Relaxed point defects in Cs2AuI5 (I4mm)

Each is one defect in a periodic cell, named by the atoms that it adds and removes. Nearby atoms may have rearranged, and its site needn't be the most stable one. Unless it was free, the lattice is the bulk crystal's, which may come from another functional.

Cs in place of one Au atom (Au5Cs13I30, charge -1, atomic moments summing to 0.7 μB), relaxed in r2SCAN+rVV10:
48
Lattice="-8.4869 0 10.0833 -8.4869 0 -10.0833 -4.2435 -12.7304 -5.0417" pbc="T T T"
Cs -12.73 -8.68 -10.388
Cs -8.747 -12.632 -10.35
Cs -8.502 -4.446 -10.046
I -10.675 -2.061 -8.127
I -6.722 -10.424 -7.713
Au -8.618 -8.504 -7.673
I -14.905 -10.459 -7.628
I -10.515 -10.389 -7.616
I -14.966 -6.644 -7.626
I -10.526 -6.605 -7.512
I -6.711 -6.656 -7.381
I -12.85 -4.383 -5.798
Cs -8.657 -3.999 -5.305
Cs -12.47 -0.041 -5.285
Cs -8.833 -12.719 -5.12
Cs -12.769 -8.484 -4.97
I -19.168 -10.654 -3.012
I -6.397 -10.613 -2.942
I -2.414 -2.284 -2.802
Au -4.297 -4.196 -2.725
Au -12.734 -12.716 -2.551
I -6.201 -6.087 -2.568
Au -12.674 -4.191 -2.632
I -14.586 -2.261 -2.598
I -6.205 -2.31 -2.649
I -10.749 -2.311 -2.542
I -14.621 -10.784 -2.42
I -10.848 -10.808 -2.422
I -10.797 -6.114 -2.383
I -2.387 -6.054 -2.411
I -14.541 -6.091 -2.318
I -16.889 -8.259 -0.955
I -8.514 -8.409 -0.938
I -8.429 -0.071 -0.791
Cs -8.422 -4.129 0.036
Cs -12.425 -0.007 0.007
Cs -12.735 -8.531 0.115
I -12.815 -12.66 1.03
I -14.879 -2.109 2.225
Au -8.346 -8.566 2.296
I -10.264 -10.452 2.367
I -10.223 -6.658 2.629
I -10.351 -1.913 2.645
I -6.591 -1.902 2.657
I -12.516 -4.563 3.887
Cs -12.706 -8.298 5.021
Cs -8.365 -4.269 5.097
Cs -8.485 -0.04 9.85

Au in place of one I atom (Au7Cs12I29, charge +2), loosely relaxed in r2SCAN+rVV10:
48
Lattice="-8.4869 0 10.0833 -8.4869 0 -10.0833 -4.2435 -12.7304 -5.0417" pbc="T T T"
I -10.879 -10.804 -12.616
Cs -12.72 -8.318 -10.291
Au -8.528 -8.573 -7.928
I -10.455 -10.456 -7.8
I -6.621 -6.724 -7.801
I -10.369 -6.608 -7.79
I -6.624 -10.452 -7.706
Au -8.494 -0.007 -7.663
Au -14.744 -12.718 -7.65
I -14.691 -10.172 -7.567
I -6.606 -1.946 -7.576
I -10.375 -1.878 -7.472
I -12.656 -4.22 -6.007
Cs -8.478 -4.413 -5.254
Cs -4.325 -8.653 -5.135
Cs -12.559 -8.188 -5.092
Cs -17.25 -12.704 -5.02
I -14.536 -10.838 -2.851
Au -4.274 -4.182 -2.878
I -10.787 -10.842 -2.811
Au -12.692 -4.275 -2.754
I -6.189 -2.282 -2.765
I -6.115 -6.13 -2.739
I -2.368 -6.038 -2.75
I -2.377 -2.31 -2.673
I -10.444 -2.523 -2.559
I -10.808 -6.17 -2.484
I -14.545 -2.37 -2.533
I -6.145 -10.855 -2.396
I -14.616 -6.146 -2.399
I -16.807 -8.29 -1.606
I -8.408 -8.583 -1.015
Cs -16.881 -12.726 -0.213
Cs -12.616 -8.627 -0.104
Cs -8.332 -4.512 -0.061
Cs -17.028 -4.094 -0.095
Cs -4.052 -0.004 -0.127
Au -8.423 -0.01 2.072
I -10.304 -1.9 2.187
I -6.55 -1.919 2.237
Au -8.467 -8.426 2.323
I -10.3 -10.333 2.498
I -6.595 -6.538 2.539
I -10.402 -6.549 2.678
I -12.608 -4.426 3.385
Cs -4.468 -0.014 4.848
Cs -8.347 -4.091 4.952
I -8.544 -0.018 8.871
